Relaxed surfaces of CeHf3O8 (P-1)

Miller indices refer to the conventional cell with roughly a = 5.3 Å, b = 5.5 Å, c = 10.5 Å, alpha = 89.7°, beta = 89.1°, gamma = 81.4°. A slab's termination, or an adsorbate's site, needn't be the most stable one. Unless it was free, the lattice is the bulk crystal's, which may come from another functional.

A (1-12) slab (8 Ce, 24 Hf and 64 O atoms), relaxed in r2SCAN:
96
Lattice="8.0356 0 0 0.4355 12.5094 0 0 0 26.6599" pbc="T T F"
O 4.935 5.079 7.884
O 5.422 8.392 8.043
O 0.929 11.505 8.072
O 1.22 1.851 8.218
O 6.044 2.416 8.166
O 2.121 8.51 8.225
O 4.111 11.468 8.355
O 0.294 5.18 8.488
Ce 6.197 6.461 8.69
Hf 1.983 0.085 8.86
Hf 3.96 9.363 8.932
Ce 5.698 0.274 8.991
Hf 7.894 3.079 8.954
Hf 0.607 9.794 9.121
Hf 4.526 3.522 9.18
Hf 1.781 6.584 9.153
O 8.02 7.744 9.43
O 3.829 1.522 9.459
O 2.866 4.78 9.552
O 6.896 10.81 9.62
O 2.288 10.484 9.937
O 6.191 4.265 10.045
O 3.653 7.471 9.958
O 7.281 1.295 10.129
O 0.757 3.231 10.763
O 4.775 9.653 10.817
O 1.841 0.473 10.903
O 1.419 6.463 11.113
O 6.117 6.662 11.06
O 5.503 12.402 11.159
O 8.229 9.511 11.319
O 4.206 3.238 11.376
Ce 2.256 4.433 11.719
Hf 6.415 10.627 11.682
Hf 3.652 1.2 11.784
Hf 7.85 7.49 11.839
Hf 4.366 7.796 11.838
Hf 0.186 1.545 11.967
Hf 5.87 4.728 12.046
Ce 2.04 10.837 12.094
O 4.029 5.786 12.372
O 8.101 12.035 12.408
O 6.789 2.89 12.485
O 2.8 8.832 12.584
O 6.149 8.639 12.667
O 2.02 2.272 12.861
O 7.549 5.604 12.896
O 3.545 11.999 13.045
O 4.601 1.331 13.615
O 0.597 7.726 13.764
O 6.126 11.057 13.799
O 1.997 4.691 13.993
O 5.346 4.497 14.076
O 1.357 10.44 14.175
O 0.046 1.294 14.252
O 4.117 7.544 14.288
Ce 6.107 2.493 14.566
Hf 2.277 8.601 14.614
Hf 7.961 11.785 14.693
Hf 3.78 5.533 14.822
Hf 0.296 5.839 14.821
Ce 5.89 8.897 14.941
Hf 4.494 12.13 14.875
Hf 1.731 2.703 14.978
O 7.953 3.819 15.341
O 3.94 10.092 15.284
O 2.643 0.928 15.501
O 6.727 6.866 15.547
O 2.029 6.668 15.6
O 5.87 0.347 15.757
O 3.371 3.677 15.843
O 7.389 10.099 15.897
O 0.865 12.035 16.531
O 1.955 9.065 16.615
O 5.858 2.846 16.723
O 4.493 5.859 16.702
O 1.25 2.52 17.04
O 5.28 8.55 17.108
O 8.162 5.586 17.23
O 4.317 11.808 17.201
Hf 7.539 3.536 17.539
Hf 6.365 6.745 17.507
Hf 3.62 9.807 17.48
Ce 2.012 0.546 17.669
Hf 4.186 3.967 17.728
Hf 8.288 10.251 17.706
Hf 5.728 0.735 17.8
Ce 1.949 6.869 17.97
O 7.852 8.15 18.172
O 4.035 1.862 18.304
O 6.025 4.82 18.435
O 6.926 11.478 18.442
O 2.102 10.913 18.494
O 7.217 1.824 18.588
O 2.724 4.938 18.617
O 3.211 8.25 18.776

A (-112) slab (8 Ce, 24 Hf and 64 O atoms), relaxed in r2SCAN:
96
Lattice="8.0356 0 0 -0.0715 12.5902 0 0 0 26.5822" pbc="T T F"
O 3.029 6.594 7.81
O 6.966 0.326 7.989
O 4.034 9.624 8.087
O 7.88 3.288 8.171
O 7.481 9.838 8.221
O 3.418 3.801 8.265
O 1.967 12.584 8.329
O 6.116 6.58 8.448
Ce 1.929 2.477 8.793
Ce 2.298 8.264 8.794
Hf 0.156 11.68 8.833
Hf 4.322 5.563 8.936
Hf 5.888 8.779 8.879
Hf 6.494 1.933 9.081
Hf 3.641 11.503 9.147
Hf 7.66 5.194 9.233
O 4.637 0.779 9.446
O 5.874 4.1 9.494
O 0.712 6.939 9.556
O 1.919 10.391 9.62
O 5.398 10.569 9.868
O 0.128 1.296 10.018
O 4.159 7.551 9.977
O 1.23 4.219 10.112
O 6.779 8.455 10.681
O 2.734 2.211 10.87
O 3.776 5.18 10.912
O 7.915 11.441 10.856
O 5.998 2.073 11.209
O 7.235 5.657 11.178
O 3.342 11.787 11.172
O 1.98 8.486 11.362
Hf 4.207 1.062 11.612
Hf 0.197 7.428 11.675
Hf 1.655 10.563 11.751
Hf 2.117 3.939 11.927
Ce 5.671 4.276 11.878
Ce 6.101 10.283 11.878
Hf 7.734 0.898 12.013
Hf 3.616 7.17 11.991
O 1.796 6.042 12.316
O 0.484 2.756 12.469
O 4.63 8.888 12.542
O 5.867 12.468 12.454
O 1.183 12.42 12.712
O 0.051 9.465 12.834
O 3.92 3.181 12.874
O 5.054 6.133 13.028
O 2.656 10.409 13.555
O 3.862 0.771 13.709
O 7.66 7.077 13.748
O 6.528 4.122 13.871
O 3.081 7.654 14.04
O 7.298 1.196 14.114
O 1.844 4.074 14.128
O 5.914 10.5 14.267
Hf 0.048 3.054 14.569
Hf 4.095 9.372 14.592
Hf 5.665 0.013 14.655
Ce 1.61 6.259 14.704
Ce 2.04 12.266 14.704
Hf 6.056 5.979 14.831
Hf 7.514 9.114 14.907
Hf 3.575 2.889 14.97
O 5.73 8.056 15.22
O 1.784 1.879 15.373
O 4.368 4.755 15.41
O 0.475 10.886 15.404
O 5.049 1.741 15.713
O 7.831 5.101 15.726
O 3.934 11.362 15.67
O 0.931 8.088 15.901
O 6.48 12.323 16.47
O 7.654 2.656 16.564
O 3.552 8.991 16.605
O 2.313 5.973 16.714
O 5.792 6.151 16.963
O 6.999 9.603 17.026
O 3.145 3.173 17.136
O 1.836 12.442 17.088
Hf 0.051 11.348 17.349
Hf 4.07 5.039 17.436
Hf 1.289 2.019 17.502
Hf 3.388 10.979 17.646
Hf 7.555 4.862 17.749
Hf 1.822 7.763 17.704
Ce 5.853 1.475 17.789
Ce 5.412 8.278 17.788
O 1.594 9.962 18.135
O 4.364 0.151 18.317
O 5.743 3.958 18.253
O 7.938 0.664 18.411
O 0.23 6.704 18.362
O 3.676 6.918 18.496
O 0.816 3.626 18.593
O 4.681 9.948 18.772

A (102) slab (6 Ce, 18 Hf and 48 O atoms), relaxed in r2SCAN:
72
Lattice="5.4304 0 0 -1.3126 14.5782 0 0 0 25.2548" pbc="T T F"
O 2.58 6.443 7.936
O 0.028 6.495 7.919
O 3.567 2.107 8
O -0.139 9.729 7.996
O -0.496 13.789 7.952
O 2.086 13.775 7.955
Ce 0.778 11.89 8.102
O 1.037 2.801 8.17
O 2.415 9.905 8.188
Hf 1.293 4.836 8.345
Hf 1.194 8.176 8.386
Hf 2.07 0.795 8.469
O 4.362 11.769 9.389
Hf 3.972 6.364 9.496
Hf 3.426 13.589 9.517
Hf 3.896 9.811 9.555
Ce 4.702 2.545 9.651
O -0.182 4.733 9.656
O 2.558 4.729 9.861
O 2.61 8.038 9.891
O -0.189 8.084 9.937
O 1.698 12.144 9.916
O 0.598 0.692 10.01
O 3.236 0.661 10.144
O 2.998 10.208 11.502
O 0.945 2.918 11.592
O 3.726 6.131 11.649
O 0.227 10.28 11.573
O 3.263 13.179 11.571
O 3.571 2.835 11.664
Ce 1.432 8.406 11.843
Hf 2.16 1.181 11.912
Hf 2.175 4.596 11.952
O 1.024 6.252 12.001
Hf 1.537 11.874 11.998
O 0.644 13.699 12.099
O -0.367 8.213 13.156
O 0.566 1.082 13.254
Hf 4.844 2.739 13.302
Hf 4.86 6.153 13.343
Hf 4.17 10.039 13.256
Ce -1.155 13.506 13.412
O 3.294 1.203 13.606
O 3.449 4.5 13.59
O 0.644 4.416 13.663
O 2.444 8.734 13.684
O 0.049 11.633 13.682
O 2.709 11.704 13.752
O 3.784 6.674 15.111
O 0.991 6.642 15.245
O 4.009 9.769 15.339
O 0.466 13.829 15.318
O 4.461 2.606 15.393
O 3.097 13.875 15.364
O 1.772 2.601 15.599
Ce 2.318 4.79 15.603
Hf 2.281 8.323 15.738
Hf 1.811 12.102 15.7
Hf 3.048 0.97 15.759
O 1.345 10.144 15.866
Hf -0.48 6.539 16.786
Hf 0.297 2.499 16.91
Hf -0.917 13.737 16.869
O 0.553 4.533 17.085
O 3.292 12.007 17.066
Ce -0.501 10.022 17.152
O 1.562 0.84 17.336
O 4.44 0.891 17.319
O 3.453 5.227 17.255
O 0.772 8.123 17.303
O 3.622 8.138 17.299
O 0.415 12.184 17.259
